Relaxed structures: SrMoF6

Films of SrMoF6 with (110) faces were cut to different thicknesses. Each has the bulk's composition, and bare surfaces. Indices refer to the conventional cell of the ordered crystal (I4/m). On the cubic axes of the simpler crystal in which Sr and Mo aren't told apart, (110) is of the type {100}. The in-plane lattice was held at the bulk's, and all atoms relaxed.

The (110) surface of SrMoF6 (I4/m), 4.3 Å film, spin-polarized, relaxed in PBEsol (GPAW):
8
Lattice="6.15 0.0042 0 -0.007 6.15 0 0 0 16.901" pbc="T T F"
F 6.01 6.021 6.572
F 1.412 1.415 8.283
Mo 0 0 8.451
F 4.732 1.42 8.451
Sr 3.072 3.077 8.451
F 1.411 4.734 8.451
F 4.731 4.739 8.618
F 0.133 0.134 10.329

The (110) surface of SrMoF6 (I4/m), 8.7 Å film, spin-polarized, relaxed in PBEsol (GPAW):
16
Lattice="6.15 0.0042 0 -0.007 6.15 0 0 0 21.2447" pbc="T T F"
F 0.004 0.004 6.429
Mo 0.007 0.007 8.283
F 1.406 1.409 8.345
F 4.755 1.411 8.35
F 1.403 4.758 8.35
F 4.75 4.759 8.353
Sr 3.077 3.083 8.636
F 0.009 0.009 10.267
F 3.063 3.068 10.978
Sr 6.137 6.148 12.609
F 1.665 1.668 12.9
F 4.466 1.67 12.895
F 1.662 4.469 12.895
F 4.464 4.472 12.892
Mo 3.065 3.07 12.962
F 3.068 3.073 14.816

The (110) surface of SrMoF6 (I4/m), 13.0 Å film, spin-polarized, relaxed in PBEsol (GPAW):
24
Lattice="6.15 0.0042 0 -0.007 6.15 0 0 0 25.5883" pbc="T T F"
F 6.016 6.027 6.519
F 1.392 1.394 8.22
Mo 0.001 0.001 8.367
F 4.759 1.406 8.382
F 1.398 4.761 8.382
F 4.753 4.762 8.549
Sr 3.064 3.069 8.56
F 0.113 0.113 10.32
F 2.87 2.875 10.836
F 4.447 4.456 12.546
Sr 0 0 12.794
F 4.459 1.693 12.794
Mo 3.072 3.077 12.794
F 1.685 4.462 12.794
F 1.696 1.699 13.042
F 3.273 3.279 14.752
F 6.03 6.041 15.269
F 1.39 1.392 17.039
Sr 3.079 3.085 17.028
F 4.745 1.393 17.206
F 1.384 4.748 17.206
Mo 6.142 6.153 17.221
F 4.751 4.76 17.368
F 0.127 0.127 19.07
